Relaxed structures: LaOI on HfS3

In the stack, the two sheets are strained by up to about 3% to share a cell.

The stack (Hf22I24La24O24S66), relaxed in r2SCAN+rVV10:
160
Lattice="11.8125 0 0 0.0415 17.2435 0 0 0 29.6658" pbc="T T F"
S 1.142 0.381 7.014
S 5.253 0.686 7.007
S 9.739 1.948 7.013
S 2.035 2.252 7.006
S 6.522 3.517 7.009
S 10.63 3.821 7.007
S 3.303 5.086 7.011
S 7.413 5.39 7.008
S 0.086 6.65 7.011
S 4.193 6.959 7.006
S 8.679 8.217 7.013
S 0.975 8.524 7.002
S 5.462 9.787 7.014
S 9.57 10.09 7.005
S 2.244 11.355 7.01
S 6.352 11.659 7.008
S 10.838 12.923 7.012
S 3.137 13.227 7.009
S 7.621 14.491 7.012
S 11.73 14.795 7.006
S 4.403 16.057 7.012
S 8.513 16.362 7.004
Hf 3.199 0.536 8.568
Hf 11.795 2.104 8.569
Hf 8.577 3.671 8.568
Hf 5.359 5.239 8.566
Hf 2.141 6.808 8.568
Hf 10.736 8.374 8.567
Hf 7.518 9.942 8.568
Hf 4.3 11.509 8.569
Hf 1.082 13.077 8.568
Hf 9.677 14.645 8.567
Hf 6.459 16.213 8.567
S 1.062 4.455 9.449
S 9.657 6.021 9.449
S 5.382 13.867 9.447
S 2.161 15.427 9.45
S 7.498 1.321 9.457
S 4.28 2.89 9.452
S 6.436 7.594 9.453
S 3.22 9.158 9.457
S 11.817 10.723 9.455
S 8.6 12.293 9.451
S 10.755 16.994 9.454
S 1.591 1.319 10.419
S 10.185 2.887 10.42
S 6.968 4.456 10.42
S 3.752 6.023 10.419
S 0.532 7.594 10.419
S 9.128 9.159 10.419
S 5.909 10.726 10.419
S 2.692 12.295 10.42
S 11.286 13.861 10.421
S 8.07 15.431 10.421
S 4.852 16.999 10.42
Hf 9.106 0.535 11.309
Hf 5.889 2.11 11.308
Hf 2.67 3.677 11.304
Hf 11.264 5.238 11.299
Hf 8.046 6.805 11.3
Hf 4.829 8.373 11.31
Hf 1.612 9.944 11.311
Hf 10.208 11.513 11.306
Hf 6.991 13.084 11.298
Hf 3.773 14.648 11.3
Hf 0.553 16.207 11.304
S 11.174 0.69 12.842
S 3.824 1.954 12.845
S 1.504 5.403 12.846
S 10.1 6.97 12.831
S 4.934 12.92 12.828
S 2.614 16.369 12.849
S 7.046 0.388 12.864
S 7.948 2.255 12.874
S 0.623 3.525 12.874
S 4.721 3.824 12.884
S 9.224 5.091 12.873
S 6.001 6.646 12.86
S 2.775 8.224 12.874
S 6.878 8.525 12.873
S 11.371 9.8 12.883
S 3.668 10.095 12.874
S 8.151 11.365 12.854
S 0.453 11.669 12.862
S 9.039 13.239 12.861
S 1.724 14.496 12.873
S 5.821 14.794 12.879
S 10.316 16.065 12.888
I 4.755 1.601 16.48
I 10.641 1.614 16.479
I 1.805 4.472 16.488
I 7.692 4.484 16.47
I 4.751 7.361 16.468
I 10.67 7.353 16.49
I 1.807 10.228 16.465
I 7.715 10.225 16.488
I 4.767 13.107 16.497
I 10.682 13.1 16.465
I 1.813 15.981 16.492
I 7.736 15.97 16.467
La 1.789 1.608 18.382
La 7.696 1.608 18.379
La 4.751 4.482 18.379
La 10.655 4.481 18.382
La 1.804 7.357 18.38
La 7.709 7.355 18.38
La 4.763 10.228 18.38
La 10.67 10.23 18.379
La 1.815 13.103 18.38
La 7.725 13.104 18.38
La 4.779 15.978 18.381
La 10.682 15.977 18.379
O 0.31 0.172 19.579
O 3.265 0.172 19.58
O 6.218 0.172 19.579
O 9.17 0.171 19.58
O 0.317 3.046 19.581
O 3.272 3.046 19.578
O 6.224 3.046 19.58
O 9.176 3.047 19.579
O 0.325 5.919 19.579
O 3.278 5.92 19.579
O 6.23 5.92 19.577
O 9.183 5.919 19.58
O 0.332 8.795 19.58
O 3.284 8.794 19.578
O 6.237 8.793 19.581
O 9.191 8.794 19.579
O 0.338 11.667 19.578
O 3.29 11.667 19.58
O 6.245 11.668 19.579
O 9.199 11.669 19.58
O 0.344 14.541 19.58
O 3.298 14.542 19.579
O 6.253 14.542 19.581
O 9.205 14.541 19.578
La 4.743 1.608 20.778
La 10.649 1.608 20.778
La 1.797 4.482 20.777
La 7.703 4.482 20.778
La 4.757 7.355 20.778
La 10.664 7.356 20.776
La 1.811 10.23 20.778
La 7.717 10.23 20.777
La 4.771 13.104 20.776
La 10.677 13.104 20.778
La 1.825 15.977 20.777
La 7.731 15.978 20.778
I 1.79 1.607 22.68
I 7.696 1.607 22.68
I 4.749 4.481 22.68
I 10.656 4.481 22.68
I 1.803 7.355 22.68
I 7.71 7.355 22.68
I 4.763 10.229 22.68
I 10.67 10.229 22.68
I 1.817 13.103 22.68
I 7.723 13.103 22.68
I 4.777 15.976 22.68
I 10.684 15.976 22.68
